Relaxed structures: Fm-3m TiC(100) on Fm-3m VN(100)

8 cells of TiC(100) on 9 of VN(100), with [010] along [011]; the film is strained by +0.5% and +0.5% in the plane and +0.0% along its normal. The learned potential PET-MAD placed the film on the substrate, for up to three pairs of terminations. DFT then relaxed up to 6 Å on each side of the interface, with the rest of the substrate held and the rest of the film rigid, and the same atoms of each slab alone.

The interface (48 C, 54 N, 48 Ti and 54 V atoms), relaxed in r2SCAN+rVV10:
204
Lattice="8.6962 0 0 0 8.6962 0 0 0 38.4" pbc="T T F"
N 0.005 0.003 7.421
N 2.903 0.003 7.421
N 5.802 0.003 7.421
N 0.005 2.902 7.421
N 2.903 2.902 7.421
N 5.802 2.902 7.421
N 0.005 5.801 7.421
N 2.903 5.801 7.421
N 5.802 5.801 7.421
V 1.45 1.45 7.67
V 4.349 1.45 7.67
V 7.247 1.45 7.67
V 1.45 4.349 7.67
V 4.349 4.349 7.67
V 7.247 4.349 7.67
V 1.45 7.248 7.67
V 4.349 7.248 7.67
V 7.247 7.248 7.67
V 0.002 2.895 9.471
V 2.901 2.895 9.471
V 5.8 2.895 9.471
V 0.002 5.794 9.471
V 2.901 5.794 9.471
V 5.8 5.794 9.471
V 0.002 8.693 9.471
V 2.901 8.693 9.471
V 5.8 8.693 9.471
N 1.453 1.447 9.582
N 4.352 1.447 9.582
N 7.251 1.447 9.582
N 1.453 4.346 9.582
N 4.352 4.346 9.582
N 7.251 4.346 9.582
N 1.453 7.245 9.582
N 4.352 7.245 9.582
N 7.251 7.245 9.582
N 0 0 11.617
N 2.899 0 11.617
N 5.798 0 11.617
V 1.449 1.449 11.617
V 4.348 1.449 11.617
V 7.247 1.449 11.617
N 0 2.899 11.617
N 2.899 2.899 11.617
N 5.798 2.899 11.617
V 1.449 4.348 11.617
V 4.348 4.348 11.617
V 7.247 4.348 11.617
N 0 5.798 11.617
N 2.899 5.798 11.617
N 5.798 5.798 11.617
V 1.449 7.247 11.617
V 4.348 7.247 11.617
V 7.247 7.247 11.617
V 2.648 0.012 13.593
V 5.824 0.185 13.615
N 4.231 1.413 13.63
N 7.347 1.464 13.65
V 5.759 2.705 13.592
V 2.868 2.961 13.58
V 8.674 3.065 13.591
N 7.131 4.343 13.639
V 0.007 5.604 13.611
V 3.089 5.805 13.639
V 5.606 5.802 13.641
N 7.252 7.253 13.601
N 4.345 7.378 13.595
V 0.186 8.675 13.583
N 1.409 1.555 13.681
N 4.374 4.267 13.692
N 1.528 4.388 13.665
N 1.454 7.127 13.674
N 5.814 5.772 15.641
V 4.307 7.153 15.572
V 7.154 7.375 15.623
N 2.898 8.688 15.625
N 0.015 0.004 15.664
V 4.506 1.374 15.651
N 0.064 2.909 15.683
N 2.934 2.881 15.714
N 5.833 2.897 15.672
V 7.333 4.306 15.693
N 2.902 5.781 15.693
N 8.68 5.825 15.674
N 5.801 8.693 15.666
V 1.467 1.471 15.807
V 7.3 1.48 15.818
V 1.507 4.396 15.778
V 1.436 7.209 15.833
V 4.331 4.322 15.863
V 2.838 0.125 17.538
V 5.923 5.804 17.539
V 8.69 5.686 17.64
N 4.43 7.341 17.594
V 0.214 8.587 17.637
N 7.14 1.332 17.706
N 4.358 1.466 17.687
V 8.51 2.752 17.667
V 2.73 2.89 17.668
V 5.632 3.064 17.653
N 1.391 4.304 17.705
N 7.293 7.275 17.684
N 7.247 4.289 17.802
N 1.368 1.489 17.909
N 4.209 4.434 17.894
N 1.565 7.104 17.867
V 5.789 8.604 18.211
V 3.23 6.085 18.26
C 5.648 8.495 20.119
C 3.432 6.282 20.156
Ti 1.27 1.951 20.322
C 3.427 1.97 20.274
C 7.837 1.993 20.285
C 1.28 4.122 20.339
C 5.642 4.077 20.276
Ti 7.802 4.123 20.339
C 7.824 6.272 20.261
C 1.237 8.489 20.279
Ti 5.641 1.985 20.414
Ti 3.459 4.071 20.36
Ti 1.228 6.304 20.365
Ti 5.652 6.271 20.39
Ti 3.427 8.504 20.399
Ti 7.834 8.481 20.408
C 5.632 1.954 22.441
C 3.455 4.126 22.44
C 7.805 4.127 22.45
C 1.28 6.301 22.44
C 5.628 6.296 22.409
C 3.449 8.475 22.41
C 7.803 8.478 22.44
C 1.28 1.954 22.453
Ti 3.438 1.964 22.485
Ti 7.819 1.968 22.481
Ti 1.28 4.123 22.475
Ti 5.633 4.12 22.486
Ti 3.447 6.293 22.468
Ti 7.813 6.286 22.484
Ti 1.272 8.482 22.487
Ti 5.634 8.477 22.478
Ti 5.627 1.949 24.617
Ti 1.282 1.952 24.61
C 3.456 1.951 24.597
C 7.801 1.952 24.601
C 1.284 4.132 24.605
Ti 3.457 4.132 24.61
C 5.628 4.129 24.597
Ti 7.801 4.13 24.611
Ti 1.284 6.304 24.61
C 3.459 6.306 24.586
Ti 5.625 6.307 24.62
C 7.799 6.304 24.595
C 1.281 8.476 24.597
Ti 3.46 8.472 24.622
C 5.625 8.471 24.585
Ti 7.798 8.474 24.617
C 1.281 1.953 26.764
Ti 3.454 1.955 26.758
C 5.629 1.953 26.764
Ti 7.802 1.955 26.758
Ti 1.28 4.129 26.758
C 3.455 4.127 26.764
Ti 5.628 4.129 26.758
C 7.803 4.127 26.764
C 1.281 6.301 26.764
Ti 3.454 6.303 26.758
C 5.629 6.301 26.764
Ti 7.802 6.303 26.758
Ti 1.28 8.477 26.758
C 3.455 8.475 26.764
Ti 5.628 8.477 26.758
C 7.803 8.475 26.764
Ti 1.28 1.954 28.898
C 3.454 1.953 28.913
Ti 5.628 1.954 28.898
C 7.802 1.953 28.913
C 1.28 4.127 28.913
Ti 3.454 4.128 28.898
C 5.628 4.127 28.913
Ti 7.802 4.128 28.898
Ti 1.28 6.303 28.898
C 3.454 6.301 28.913
Ti 5.628 6.303 28.898
C 7.802 6.301 28.913
C 1.28 8.476 28.913
Ti 3.454 8.477 28.898
C 5.628 8.476 28.913
Ti 7.802 8.477 28.898
Ti 3.455 1.953 30.982
Ti 7.803 1.953 30.982
Ti 1.281 4.127 30.982
Ti 5.629 4.127 30.982
Ti 3.455 6.301 30.982
Ti 7.803 6.301 30.982
Ti 1.281 8.475 30.982
Ti 5.629 8.475 30.982
C 1.281 1.954 31.079
C 5.629 1.954 31.079
C 3.455 4.128 31.079
C 7.803 4.128 31.079
C 1.281 6.302 31.079
C 5.629 6.302 31.079
C 3.455 8.476 31.079
C 7.803 8.476 31.079

The strained slab of Fm-3m TiC(100) alone (48 C and 48 Ti atoms), relaxed in r2SCAN+rVV10:
96
Lattice="8.6962 0 0 0 8.6962 0 0 0 24" pbc="T T F"
C 3.273 1.899 6.606
C 7.621 1.899 6.606
C 1.099 4.073 6.606
C 5.447 4.073 6.606
C 3.273 6.247 6.606
C 7.621 6.247 6.606
C 1.099 8.421 6.606
C 5.447 8.421 6.606
Ti 1.099 1.899 6.697
Ti 5.447 1.899 6.697
Ti 3.273 4.073 6.697
Ti 7.621 4.073 6.697
Ti 1.099 6.247 6.697
Ti 5.447 6.247 6.697
Ti 3.273 8.421 6.697
Ti 7.621 8.421 6.697
C 1.099 1.899 8.763
Ti 3.273 1.899 8.784
C 5.447 1.899 8.763
Ti 7.621 1.899 8.784
Ti 1.099 4.073 8.784
C 3.273 4.073 8.763
Ti 5.447 4.073 8.784
C 7.621 4.073 8.763
C 1.099 6.247 8.763
Ti 3.273 6.247 8.784
C 5.447 6.247 8.763
Ti 7.621 6.247 8.784
Ti 1.099 8.421 8.784
C 3.273 8.421 8.763
Ti 5.447 8.421 8.784
C 7.621 8.421 8.763
Ti 1.099 1.899 10.928
C 3.273 1.899 10.915
Ti 5.447 1.899 10.928
C 7.621 1.899 10.915
C 1.099 4.073 10.915
Ti 3.273 4.073 10.928
C 5.447 4.073 10.915
Ti 7.621 4.073 10.928
Ti 1.099 6.247 10.928
C 3.273 6.247 10.915
Ti 5.447 6.247 10.928
C 7.621 6.247 10.915
C 1.099 8.421 10.915
Ti 3.273 8.421 10.928
C 5.447 8.421 10.915
Ti 7.621 8.421 10.928
C 1.1 1.898 13.083
Ti 3.273 1.899 13.077
C 5.448 1.898 13.083
Ti 7.621 1.899 13.077
Ti 1.099 4.074 13.077
C 3.274 4.072 13.083
Ti 5.447 4.074 13.077
C 7.622 4.072 13.083
C 1.1 6.246 13.083
Ti 3.273 6.247 13.077
C 5.448 6.246 13.083
Ti 7.621 6.247 13.077
Ti 1.099 8.422 13.077
C 3.274 8.42 13.083
Ti 5.447 8.422 13.077
C 7.622 8.42 13.083
Ti 1.099 1.899 15.217
C 3.272 1.898 15.232
Ti 5.447 1.899 15.217
C 7.62 1.898 15.232
C 1.098 4.072 15.232
Ti 3.273 4.073 15.217
C 5.447 4.072 15.232
Ti 7.621 4.073 15.217
Ti 1.099 6.247 15.217
C 3.272 6.246 15.232
Ti 5.447 6.247 15.217
C 7.62 6.246 15.232
C 1.098 8.42 15.232
Ti 3.273 8.421 15.217
C 5.447 8.42 15.232
Ti 7.621 8.421 15.217
Ti 3.273 1.898 17.3
Ti 7.622 1.898 17.3
Ti 1.099 4.072 17.3
Ti 5.448 4.072 17.3
Ti 3.273 6.246 17.3
Ti 7.622 6.246 17.3
Ti 1.099 8.42 17.3
Ti 5.448 8.42 17.3
C 1.099 1.899 17.398
C 5.448 1.899 17.398
C 3.273 4.073 17.398
C 7.622 4.073 17.398
C 1.099 6.247 17.398
C 5.448 6.247 17.398
C 3.273 8.421 17.398
C 7.622 8.421 17.398
